Relaxed structures from a DFT study of interstitial Cu at the antiphase boundary on (110) in AlAs (F-43m)

They can include metastable forms and reference structures, such as a clean host or a free molecule. Learned potentials proposed many of the starting structures, and made any amorphous part.

A guest at one site (Al108As108Cu, charge +1), relaxed in r2SCAN:
217
Lattice="0 11.3577 0 -12.0466 0 0 0 0 36.3408" pbc="T T T"
As -8.032 4.467 0.834
Al -10.048 3.057 0.879
Al -6.017 3.057 0.879
Al -2.009 3.053 0.888
As -4.014 4.477 0.878
As -0.004 4.477 0.878
Al -2.009 8.741 0.88
Al -10.048 8.755 0.87
Al -6.017 8.755 0.87
As -8.032 10.162 0.877
As -4.011 10.166 0.871
As -0.007 10.166 0.871
Al -8.032 5.985 2.729
Al -8.032 0.211 2.878
Al -4.015 0.209 2.875
Al -0.003 0.209 2.875
As -10.04 1.628 2.909
As -6.025 1.628 2.909
As -2.009 1.629 2.918
Al -4.011 5.905 2.862
Al -0.007 5.905 2.862
As -10.056 7.34 2.899
As -6.009 7.34 2.899
As -2.009 7.326 2.91
As -8.033 4.553 4.718
Al -10.066 3.107 4.863
Al -5.999 3.107 4.863
Al -2.009 3.077 4.907
As -4.004 4.503 4.872
As -0.014 4.503 4.872
Al -10.025 8.737 4.932
Al -6.04 8.737 4.932
Al -2.009 8.748 4.923
As -12.037 10.148 4.877
As -4.028 10.148 4.877
As -8.032 10.165 4.889
Cu -8.032 3.127 6.673
As -10.026 1.579 6.925
As -6.039 1.579 6.925
As -2.009 1.558 6.883
Al -8.032 5.715 6.917
As -10.033 7.183 6.905
As -6.032 7.183 6.905
As -2.009 7.222 6.894
Al -8.032 0.056 7.009
Al -3.997 0.073 6.966
Al -0.021 0.073 6.966
Al -4.006 5.747 6.993
Al -0.012 5.747 6.993
Al -8.032 4.08 9.035
Al -3.997 4.176 8.987
Al -0.021 4.176 8.987
As -2.009 8.412 9.046
Al -8.032 9.84 8.995
Al -12.034 9.861 8.972
Al -4.031 9.861 8.972
As -10.083 2.689 9.142
As -5.982 2.689 9.142
As -2.009 2.696 9.068
As -10.04 8.383 9.055
As -6.025 8.383 9.055
Al -2.009 1.165 11.039
As -8.032 5.479 11.037
Al -10.058 6.866 11.031
Al -6.007 6.866 11.031
Al -2.009 6.878 11.03
Al -10.054 1.139 11.083
Al -6.011 1.139 11.083
As -4.007 5.458 11.078
As -0.012 5.458 11.078
As -8.032 11.115 11.091
As -4.007 11.104 11.087
As -0.011 11.104 11.087
As -10.042 2.624 13.039
As -6.023 2.624 13.039
As -2.009 2.613 13.029
Al -8.032 4.037 13.046
As -10.041 8.29 13.037
As -6.024 8.29 13.037
As -2.009 8.286 13.045
Al -4.01 4.037 13.075
Al -0.008 4.037 13.075
Al -8.032 9.701 13.086
Al -4.013 9.699 13.087
Al -0.005 9.699 13.087
As -8.032 5.453 15.046
Al -10.039 1.198 15.064
Al -6.026 1.198 15.064
Al -2.009 1.194 15.057
As -4.017 5.452 15.069
As -0.001 5.452 15.069
Al -10.041 6.868 15.059
Al -6.023 6.868 15.059
Al -2.009 6.866 15.066
As -8.032 11.136 15.067
As -4.019 11.137 15.065
As 0.001 11.137 15.065
As -10.039 2.616 17.068
As -6.025 2.616 17.068
As -2.009 2.613 17.064
Al -8.032 4.034 17.059
Al -4.016 4.032 17.073
Al -0.002 4.032 17.073
As -10.04 8.293 17.062
As -6.025 8.293 17.062
As -2.009 8.296 17.065
Al -8.032 9.713 17.071
Al -4.018 9.714 17.069
Al 0 9.714 17.069
Al -10.039 1.194 19.085
Al -6.025 1.194 19.085
Al -2.009 1.193 19.083
As -8.032 5.458 19.053
As -4.016 5.458 19.062
As -0.002 5.458 19.062
Al -10.04 6.874 19.081
Al -6.024 6.874 19.081
Al -2.009 6.875 19.083
As -8.032 11.135 19.063
As -4.017 11.136 19.062
As -0.001 11.136 19.062
As -10.04 2.619 21.095
As -6.025 2.619 21.095
As -2.009 2.618 21.094
Al -8.032 4.034 21.055
Al -4.016 4.034 21.062
Al -0.001 4.034 21.062
As -10.04 8.297 21.093
As -6.024 8.297 21.093
As -2.009 8.298 21.095
Al -8.032 9.711 21.062
Al -4.017 9.712 21.061
Al -0.001 9.712 21.061
As -8.032 5.452 23.043
As -4.017 5.452 23.048
As -0.001 5.452 23.048
As -8.032 11.131 23.048
As -4.017 11.131 23.048
As -0.001 11.131 23.048
Al -10.04 1.177 23.099
Al -6.025 1.177 23.099
Al -2.009 1.176 23.099
Al -10.04 6.855 23.098
Al -6.024 6.855 23.098
Al -2.009 6.855 23.1
As -10.04 2.714 25.057
As -6.025 2.714 25.057
As -2.009 2.714 25.057
Al -8.032 4.172 25.145
Al -4.017 4.172 25.15
Al -0.001 4.172 25.15
As -10.04 8.393 25.056
As -6.024 8.393 25.056
As -2.009 8.393 25.058
Al -8.032 9.851 25.15
Al -4.017 9.851 25.149
Al -0.001 9.851 25.149
Al -8.032 0.086 27.127
Al -4.016 0.086 27.126
Al -0.002 0.086 27.126
Al -8.032 5.766 27.121
Al -4.017 5.764 27.127
Al -0.001 5.764 27.127
As -10.04 1.543 27.22
As -6.024 1.543 27.22
As -2.009 1.544 27.22
As -10.04 7.223 27.219
As -6.024 7.223 27.219
As -2.009 7.222 27.22
Al -10.04 3.081 29.176
Al -6.024 3.081 29.176
Al -2.009 3.081 29.177
As -8.032 4.483 29.223
As -4.017 4.484 29.23
As -0.001 4.484 29.23
Al -10.04 8.761 29.175
Al -6.024 8.761 29.175
Al -2.009 8.76 29.176
As -8.032 10.163 29.23
As -4.016 10.163 29.229
As -0.002 10.163 29.229
Al -8.032 0.223 31.216
Al -4.016 0.223 31.214
Al -0.002 0.223 31.214
As -10.041 1.638 31.183
As -6.024 1.638 31.183
As -2.009 1.64 31.184
Al -8.032 5.904 31.204
Al -4.017 5.903 31.215
Al -0.001 5.903 31.215
As -10.04 7.319 31.182
As -6.024 7.319 31.182
As -2.009 7.318 31.184
Al -10.041 3.062 33.192
Al -6.023 3.062 33.192
Al -2.009 3.065 33.194
As -8.032 4.477 33.2
As -4.017 4.48 33.217
As -0.001 4.48 33.217
Al -10.041 8.742 33.193
Al -6.024 8.742 33.193
Al -2.009 8.739 33.195
As -8.032 10.157 33.219
As -4.016 10.157 33.217
As -0.002 10.157 33.217
Al -8.032 0.224 35.21
Al -4.014 0.226 35.205
Al -0.004 0.226 35.205
As -10.041 1.641 35.214
As -6.024 1.641 35.214
As -2.009 1.646 35.214
Al -8.032 5.904 35.181
Al -4.016 5.899 35.21
Al -0.002 5.899 35.21
As -10.041 7.321 35.214
As -6.023 7.321 35.214
As -2.009 7.319 35.217

A guest at one site (Al108As108Cu, charge +1), relaxed in r2SCAN:
217
Lattice="0 11.3577 0 -12.0466 0 0 0 0 36.3408" pbc="T T T"
Al -10.039 3.058 0.882
Al -6.026 3.058 0.881
Al -2.009 3.062 0.888
As -8.032 4.477 0.878
As -4.019 4.476 0.88
As 0.001 4.476 0.88
Al -10.041 8.745 0.887
Al -6.024 8.745 0.887
Al -2.009 8.747 0.879
As -8.032 10.16 0.899
As -4.017 10.161 0.876
As -0.001 10.161 0.876
Al -8.032 0.219 2.899
Al -4.01 0.219 2.871
Al -0.008 0.219 2.87
As -10.042 1.631 2.907
As -6.023 1.631 2.906
As -2.009 1.642 2.916
Al -8.032 5.912 2.859
Al -4.013 5.915 2.858
Al -0.006 5.914 2.858
As -10.041 7.324 2.909
As -6.024 7.324 2.909
As -2.009 7.327 2.9
Al -10.054 3.116 4.863
Al -6.011 3.116 4.862
Al -2.009 3.091 4.906
As -8.032 4.498 4.855
As -4.007 4.509 4.859
As -0.011 4.509 4.859
Al -10.058 8.748 4.914
Al -6.007 8.748 4.915
Al -2.009 8.735 4.916
As -8.033 10.134 4.909
As -4.006 10.155 4.867
As -0.012 10.156 4.867
As -10.084 1.566 6.804
As -5.982 1.566 6.803
Al -8.033 0.177 6.912
As -2.01 1.56 6.877
Al -8.033 5.774 6.95
As -10.041 7.231 6.89
As -6.025 7.23 6.89
As -2.009 7.2 6.899
Al -3.997 0.079 6.959
Al -0.022 0.079 6.959
Al -12.033 5.752 6.973
Al -4.032 5.752 6.973
Al -8.032 4.201 8.937
As -10.025 2.677 9.02
As -6.039 2.677 9.02
Al -3.997 4.183 8.98
Al -0.021 4.182 8.979
As -10.033 8.43 9.041
As -6.032 8.43 9.04
Al -8.033 9.898 9.029
Al -4.006 9.866 8.952
Al -0.012 9.866 8.952
As -2.009 2.698 9.062
As -2.009 8.391 9.052
Cu -8.032 1.13 9.274
Al -2.009 1.179 11.039
Al -10.025 6.877 11.013
Al -6.04 6.877 11.013
Al -2.01 6.866 11.022
Al -10.066 1.148 11.082
Al -5.999 1.149 11.082
As -8.033 5.448 11.057
As -12.037 5.466 11.069
As -4.029 5.466 11.069
As -4.004 11.11 11.074
As -0.015 11.11 11.074
As -8.032 11.059 11.227
As -10.041 2.628 13.037
As -6.025 2.628 13.037
As -2.009 2.627 13.028
As -10.056 8.273 13.047
As -6.009 8.273 13.047
As -2.009 8.287 13.036
Al -8.033 4.044 13.068
Al -4.015 4.046 13.071
Al -0.003 4.047 13.07
Al -4.012 9.708 13.083
Al -0.007 9.708 13.083
Al -8.033 9.628 13.217
Al -10.048 1.198 15.066
Al -6.017 1.198 15.066
Al -2.009 1.202 15.058
As -4.011 5.447 15.075
As -0.007 5.447 15.075
As -8.032 5.451 15.069
Al -10.048 6.858 15.076
Al -6.017 6.858 15.076
Al -2.009 6.872 15.066
As -8.032 11.146 15.112
As -4.014 11.136 15.068
As -0.004 11.136 15.068
As -10.041 2.614 17.073
As -6.024 2.614 17.073
As -2.009 2.609 17.072
Al -8.032 4.031 17.077
Al -4.013 4.03 17.082
Al -0.004 4.03 17.082
As -10.041 8.292 17.073
As -6.023 8.292 17.072
As -2.009 8.294 17.069
Al -8.032 9.709 17.106
Al -4.016 9.714 17.077
Al -0.002 9.714 17.077
Al -10.041 1.193 19.094
Al -6.023 1.193 19.094
Al -2.009 1.19 19.093
As -8.032 5.456 19.067
As -4.015 5.456 19.07
As -0.002 5.456 19.07
Al -10.041 6.871 19.093
Al -6.023 6.871 19.093
Al -2.009 6.874 19.091
As -8.032 11.136 19.086
As -4.017 11.133 19.07
As -0.001 11.133 19.069
As -10.04 2.617 21.103
As -6.024 2.617 21.103
As -2.009 2.615 21.102
Al -8.032 4.032 21.07
Al -4.015 4.032 21.072
Al -0.002 4.032 21.072
As -10.04 8.294 21.104
As -6.024 8.294 21.104
As -2.009 8.295 21.102
Al -8.032 9.708 21.082
Al -4.017 9.709 21.072
Al -0.001 9.709 21.072
Al -10.04 1.175 23.11
Al -6.024 1.175 23.11
Al -2.009 1.174 23.11
As -8.032 5.449 23.056
As -4.016 5.449 23.057
As -0.001 5.449 23.057
Al -10.04 6.852 23.111
Al -6.024 6.852 23.111
Al -2.009 6.853 23.11
As -8.032 11.129 23.064
As -4.016 11.129 23.056
As -0.001 11.129 23.056
As -10.04 2.712 25.067
As -6.024 2.712 25.067
As -2.008 2.711 25.066
As -10.04 8.39 25.067
As -6.024 8.39 25.067
As -2.008 8.391 25.066
Al -8.032 4.169 25.159
Al -4.016 4.169 25.16
Al -0.001 4.169 25.16
Al -8.032 9.847 25.165
Al -4.016 9.848 25.16
Al -0.001 9.848 25.16
Al -8.032 0.083 27.141
Al -4.016 0.083 27.136
Al -0.001 0.083 27.136
Al -8.032 5.762 27.136
Al -4.016 5.762 27.137
Al -0.001 5.762 27.137
As -10.04 1.541 27.229
As -6.024 1.541 27.229
As -2.008 1.541 27.229
As -10.04 7.22 27.23
As -6.024 7.22 27.23
As -2.008 7.22 27.229
Al -10.039 3.079 29.187
Al -6.024 3.079 29.187
Al -2.009 3.079 29.187
As -8.032 4.482 29.238
As -4.016 4.482 29.238
As -0.001 4.482 29.238
Al -10.04 8.758 29.188
Al -6.024 8.758 29.188
Al -2.009 8.758 29.187
As -8.032 10.161 29.243
As -4.016 10.161 29.238
As -0.001 10.161 29.238
Al -8.032 0.221 31.231
Al -4.016 0.222 31.225
Al -0.001 0.222 31.225
As -10.04 1.636 31.192
As -6.024 1.636 31.192
As -2.009 1.637 31.193
Al -8.032 5.902 31.224
Al -4.017 5.901 31.225
Al -0.001 5.901 31.225
As -10.04 7.316 31.193
As -6.024 7.316 31.193
As -2.009 7.315 31.191
Al -10.039 3.061 33.201
Al -6.025 3.061 33.201
Al -2.009 3.062 33.204
As -8.032 4.478 33.223
As -4.017 4.477 33.224
As 0 4.477 33.224
Al -10.04 8.739 33.205
Al -6.024 8.739 33.205
Al -2.009 8.738 33.203
As -8.032 10.155 33.233
As -4.016 10.155 33.224
As -0.001 10.155 33.224
Al -8.032 0.221 35.227
Al -4.016 0.223 35.213
Al -0.002 0.223 35.213
As -10.039 1.639 35.218
As -6.025 1.639 35.218
As -2.009 1.642 35.222
Al -8.032 5.9 35.216
Al -4.017 5.899 35.217
Al 0 5.899 35.217
As -10.04 7.32 35.224
As -6.025 7.32 35.224
As -2.009 7.317 35.221

A guest at one site (Al108As108Cu, charge +1), relaxed in r2SCAN:
217
Lattice="0 11.3577 0 -12.0466 0 0 0 0 36.3408" pbc="T T T"
Al -10.039 8.772 0.827
Al -10.039 3.055 0.885
Al -6.018 3.057 0.885
Al -2.013 3.057 0.885
As -8.032 4.471 0.872
As -4.016 4.478 0.879
As 0 4.471 0.872
Al -6.018 8.73 0.886
Al -2.013 8.73 0.886
As -8.023 10.156 0.885
As -4.016 10.153 0.878
As -0.009 10.156 0.885
Al -7.99 5.895 2.85
Al -0.041 5.895 2.85
Al -8.031 0.217 2.882
Al -4.016 0.206 2.875
Al -0.001 0.217 2.882
As -10.039 1.632 2.906
As -6.022 1.632 2.908
As -2.01 1.632 2.907
Al -4.016 5.894 2.872
As -10.039 7.345 2.909
As -6.012 7.328 2.926
As -2.019 7.328 2.926
Cu -10.038 5.713 4.728
Al -10.039 3.015 4.931
Al -5.955 3.014 4.934
Al -2.075 3.014 4.934
As -7.98 4.449 4.878
As -0.051 4.45 4.878
As -4.015 4.498 4.886
Al -10.039 8.806 4.946
Al -6.018 8.761 4.935
Al -2.014 8.761 4.935
As -8.019 10.174 4.882
As -4.016 10.169 4.881
As -0.012 10.174 4.882
As -10.039 1.537 6.914
As -6.023 1.535 6.915
As -2.008 1.535 6.915
As -6.018 7.233 6.896
As -2.014 7.233 6.896
As -10.04 7.26 6.902
Al -8.031 0.077 6.998
Al -4.015 0.072 6.997
Al 0 0.077 6.998
Al -8.02 5.777 7.006
Al -4.016 5.765 7.004
Al -0.012 5.777 7.006
Al -12.041 4.175 8.98
Al -8.038 4.175 8.98
Al -4.016 4.181 8.984
Al -8.025 9.858 8.986
Al -4.015 9.851 8.984
Al -0.006 9.858 8.986
As -10.039 2.716 9.069
As -6.025 2.724 9.068
As -2.007 2.724 9.068
As -10.039 8.409 9.109
As -6.023 8.393 9.068
As -2.007 8.392 9.068
Al -10.039 1.182 11.042
Al -6.023 1.186 11.038
Al -2.009 1.186 11.038
Al -6.022 6.86 11.038
Al -2.009 6.86 11.038
As -8.029 5.453 11.076
As -4.016 5.456 11.08
As -0.002 5.453 11.076
Al -10.039 6.851 11.056
As -8.03 11.139 11.08
As -4.016 11.138 11.074
As -0.002 11.139 11.08
As -10.039 2.625 13.035
As -6.022 2.624 13.035
As -2.009 2.624 13.035
As -10.039 8.307 13.039
As -6.023 8.304 13.032
As -2.009 8.304 13.032
Al -8.03 4.038 13.076
Al -4.016 4.04 13.078
Al -0.002 4.038 13.076
Al -8.029 9.72 13.077
Al -4.016 9.721 13.073
Al -0.002 9.72 13.077
Al -10.039 1.201 15.058
Al -6.023 1.201 15.058
Al -2.009 1.201 15.058
As -8.031 5.464 15.064
As -4.016 5.465 15.067
As -0.001 5.464 15.064
Al -10.039 6.88 15.06
Al -6.023 6.882 15.056
Al -2.008 6.882 15.056
As -8.031 11.143 15.067
As -4.016 11.142 15.065
As 0 11.143 15.067
As -10.039 2.623 17.065
As -6.023 2.623 17.065
As -2.008 2.623 17.065
Al -8.031 4.042 17.068
Al -4.016 4.042 17.069
Al -0.001 4.042 17.068
As -10.039 8.302 17.067
As -6.024 8.301 17.065
As -2.008 8.301 17.065
Al -8.031 9.72 17.07
Al -4.016 9.72 17.068
Al 0 9.72 17.07
Al -10.039 1.201 19.081
Al -6.023 1.201 19.082
Al -2.008 1.201 19.082
As -8.031 5.463 19.062
As -4.016 5.464 19.063
As 0 5.463 19.063
Al -10.039 6.88 19.082
Al -6.024 6.88 19.081
Al -2.008 6.88 19.081
As -8.031 11.143 19.063
As -4.016 11.142 19.063
As 0 11.143 19.063
As -10.039 2.623 21.096
As -6.023 2.623 21.096
As -2.008 2.623 21.096
Al -8.031 4.038 21.061
Al -4.016 4.039 21.061
Al 0 4.038 21.061
As -10.039 8.302 21.096
As -6.024 8.302 21.096
As -2.008 8.302 21.096
Al -8.031 9.717 21.061
Al -4.016 9.717 21.061
Al 0 9.717 21.061
Al -10.039 1.18 23.099
Al -6.024 1.18 23.099
Al -2.008 1.18 23.099
As -8.031 5.456 23.05
As -4.016 5.456 23.05
As 0 5.456 23.05
Al -10.039 6.859 23.099
Al -6.024 6.859 23.099
Al -2.008 6.859 23.099
As -8.031 11.134 23.051
As -4.016 11.134 23.05
As 0 11.134 23.051
As -10.039 2.716 25.06
As -6.024 2.716 25.06
As -2.008 2.716 25.06
As -10.039 8.395 25.06
As -6.024 8.395 25.06
As -2.008 8.395 25.06
Al -8.031 4.174 25.15
Al -4.016 4.174 25.15
Al 0 4.174 25.15
Al -8.031 9.853 25.151
Al -4.016 9.853 25.15
Al 0 9.853 25.151
Al -8.031 0.087 27.129
Al -4.016 0.087 27.128
Al 0 0.087 27.129
Al -8.031 5.765 27.128
Al -4.016 5.765 27.128
Al 0 5.765 27.128
As -10.039 1.544 27.222
As -6.024 1.545 27.222
As -2.008 1.545 27.222
As -10.039 7.223 27.222
As -6.024 7.223 27.222
As -2.008 7.223 27.222
Al -10.039 3.08 29.179
Al -6.023 3.08 29.179
Al -2.008 3.08 29.179
As -8.031 4.483 29.232
As -4.016 4.484 29.233
As 0 4.483 29.232
Al -10.039 8.76 29.178
Al -6.023 8.759 29.178
Al -2.008 8.759 29.178
As -8.031 10.162 29.233
As -4.016 10.162 29.232
As 0 10.162 29.233
Al -8.031 0.222 31.218
Al -4.016 0.221 31.217
Al 0 0.222 31.218
As -10.039 1.637 31.188
As -6.023 1.637 31.187
As -2.008 1.637 31.187
Al -8.03 5.9 31.217
Al -4.016 5.9 31.218
Al -0.001 5.9 31.217
As -10.039 7.315 31.187
As -6.023 7.316 31.188
As -2.008 7.316 31.188
Al -10.039 3.058 33.198
Al -6.023 3.057 33.198
Al -2.009 3.057 33.198
As -8.031 4.474 33.219
As -4.016 4.474 33.221
As 0 4.474 33.219
Al -10.039 8.741 33.193
Al -6.023 8.738 33.197
Al -2.009 8.738 33.197
As -8.031 10.155 33.222
As -4.016 10.155 33.22
As -0.001 10.155 33.222
Al -8.03 0.219 35.212
Al -4.016 0.216 35.212
Al -0.001 0.219 35.212
As -10.039 1.637 35.221
As -6.023 1.637 35.221
As -2.009 1.637 35.221
Al -8.024 5.895 35.208
Al -4.016 5.895 35.211
Al -0.008 5.895 35.208
As -10.039 7.306 35.213
As -6.022 7.317 35.219
As -2.01 7.317 35.219

A guest at one site (Al108As108Cu, charge +1), relaxed in r2SCAN:
217
Lattice="0 11.3577 0 -12.0466 0 0 0 0 36.3408" pbc="T T T"
Al -10.039 3.059 0.901
Al -6.023 3.059 0.901
Al -2.008 3.059 0.901
As -8.031 4.475 0.887
As -4.016 4.475 0.887
As 0 4.475 0.887
Al -10.039 8.738 0.901
Al -6.023 8.738 0.901
Al -2.008 8.738 0.901
As -8.031 10.154 0.887
As -4.016 10.154 0.887
As 0 10.154 0.887
Al -8.031 0.221 2.881
Al -4.016 0.221 2.881
Al 0 0.221 2.881
As -10.039 1.636 2.92
As -6.023 1.636 2.92
As -2.008 1.636 2.92
Al -8.031 5.9 2.881
Al -4.016 5.9 2.881
Al 0 5.9 2.881
As -10.039 7.315 2.92
As -6.023 7.315 2.92
As -2.008 7.315 2.92
Al -10.039 3.08 4.918
Al -6.023 3.08 4.918
Al -2.008 3.08 4.918
As -8.031 4.483 4.875
As -4.016 4.483 4.875
As 0 4.483 4.874
Al -10.039 8.758 4.918
Al -6.023 8.758 4.918
Al -2.008 8.758 4.918
As -8.031 10.162 4.874
As -4.016 10.162 4.874
As 0 10.162 4.875
As -10.039 1.543 6.883
As -6.023 1.543 6.883
As -2.008 1.543 6.883
As -10.039 7.222 6.883
As -6.023 7.222 6.883
As -2.008 7.222 6.883
Al -8.031 0.085 6.971
Al -4.016 0.085 6.971
Al 0 0.086 6.97
Al -8.031 5.764 6.971
Al -4.016 5.764 6.971
Al 0 5.764 6.971
Al -8.03 4.174 8.949
Al -4.017 4.173 8.949
Al 0 4.173 8.949
Al 0 9.849 8.947
Al -8.03 9.852 8.949
Al -4.017 9.852 8.949
As -10.039 2.716 9.045
As -6.023 2.714 9.046
As -2.008 2.716 9.045
As -10.038 8.393 9.047
As -6.023 8.393 9.046
As -2.009 8.393 9.047
Al -10.032 1.182 10.998
Al -6.023 1.182 11
Al -2.015 1.182 10.998
Al -10.036 6.856 10.998
Al -6.023 6.86 11.001
Al -2.01 6.856 10.998
As -8.029 5.454 11.058
As -4.018 5.454 11.058
As 0 5.456 11.057
As -8.029 11.133 11.058
As -4.017 11.133 11.058
As 0 11.143 11.053
As -10.04 2.63 13.008
As -6.023 2.621 13.014
As -2.007 2.63 13.008
Al -8.027 4.041 13.043
Al -4.02 4.041 13.043
Al 0 4.045 13.041
As -10.029 8.295 13.018
As -6.023 8.3 13.015
As -2.018 8.295 13.017
Al -8.026 9.722 13.043
Al -4.021 9.722 13.043
Al 0 9.676 12.986
Al -10.008 1.206 15.003
Al -6.023 1.206 15.025
Al -2.038 1.205 15.003
As -8.032 5.466 15.047
As -4.015 5.466 15.047
As 0 5.465 15.045
Al -10.04 6.885 15.038
Al -6.023 6.891 15.034
Al -2.007 6.885 15.038
As 0 11.122 15.022
As -8.024 11.134 15.056
As -4.023 11.134 15.056
Cu 0 1.191 17.059
As -10.013 2.638 17.059
As -6.023 2.607 17.059
As -2.035 2.638 17.059
Al -7.979 4.088 17.059
Al -4.068 4.088 17.059
Al 0 4.087 17.059
As -10.03 8.298 17.059
As -6.024 8.298 17.059
As -2.017 8.298 17.059
Al -8.025 9.723 17.059
Al -4.022 9.723 17.059
Al 0 9.686 17.059
Al -10.008 1.205 19.115
Al -6.024 1.206 19.093
Al -2.039 1.205 19.115
As -8.032 5.466 19.072
As -4.015 5.466 19.072
As 0 5.465 19.073
Al -10.04 6.885 19.081
Al -6.024 6.891 19.084
Al -2.007 6.885 19.08
As -8.024 11.134 19.062
As -4.024 11.134 19.062
As 0 11.122 19.096
As -10.04 2.63 21.111
As -6.024 2.621 21.104
As -2.007 2.63 21.111
Al -8.027 4.041 21.075
Al -4.021 4.041 21.075
Al 0 4.045 21.077
As -10.029 8.295 21.101
As -6.024 8.3 21.103
As -2.018 8.295 21.101
Al -8.027 9.722 21.075
Al -4.021 9.722 21.075
Al 0 9.676 21.132
Al -10.032 1.182 23.121
Al -6.024 1.182 23.119
Al -2.015 1.182 23.121
As -8.03 5.454 23.06
As -4.018 5.454 23.06
As 0 5.456 23.062
Al -10.037 6.856 23.121
Al -6.024 6.86 23.117
Al -2.011 6.856 23.121
As -8.03 11.133 23.061
As -4.018 11.133 23.061
As 0 11.143 23.066
As -10.039 2.716 25.073
As -6.024 2.715 25.073
As -2.008 2.716 25.073
As -10.038 8.393 25.072
As -6.024 8.393 25.072
As -2.009 8.393 25.072
Al -8.03 4.174 25.169
Al -4.017 4.174 25.169
Al 0 4.173 25.169
Al 0 9.849 25.171
Al -8.03 9.852 25.169
Al -4.017 9.852 25.169
Al -8.031 0.085 27.148
Al -4.016 0.085 27.148
Al 0 0.086 27.148
Al -8.031 5.764 27.147
Al -4.016 5.764 27.147
Al 0 5.764 27.148
As -10.039 1.543 27.235
As -6.024 1.543 27.236
As -2.009 1.543 27.235
As -10.039 7.222 27.235
As -6.024 7.222 27.235
As -2.008 7.222 27.235
Al -10.039 3.08 29.201
Al -6.024 3.08 29.2
Al -2.008 3.08 29.201
As -8.031 4.483 29.244
As -4.016 4.483 29.244
As 0 4.483 29.244
Al -10.039 8.759 29.2
Al -6.024 8.758 29.2
Al -2.008 8.758 29.2
As -8.031 10.162 29.244
As -4.016 10.162 29.244
As 0 10.162 29.243
Al -8.031 0.221 31.237
Al -4.016 0.221 31.237
Al 0 0.221 31.237
As -10.039 1.636 31.199
As -6.024 1.636 31.199
As -2.008 1.636 31.199
Al -8.031 5.9 31.237
Al -4.016 5.9 31.237
Al 0 5.9 31.237
As -10.039 7.315 31.198
As -6.024 7.315 31.199
As -2.008 7.315 31.198
Al -10.039 3.059 33.218
Al -6.024 3.059 33.218
Al -2.008 3.059 33.218
As -8.031 4.475 33.231
As -4.016 4.475 33.231
As 0 4.475 33.231
Al -10.039 8.738 33.218
Al -6.024 8.738 33.218
Al -2.008 8.738 33.218
As -8.031 10.154 33.231
As -4.016 10.154 33.231
As 0 10.154 33.231
Al -8.031 0.219 35.23
Al -4.016 0.219 35.23
Al 0 0.219 35.23
As -10.039 1.638 35.23
As -6.024 1.638 35.23
As -2.008 1.638 35.23
Al -8.031 5.898 35.23
Al -4.016 5.898 35.23
Al 0 5.898 35.23
As -10.039 7.317 35.23
As -6.024 7.316 35.23
As -2.008 7.317 35.23
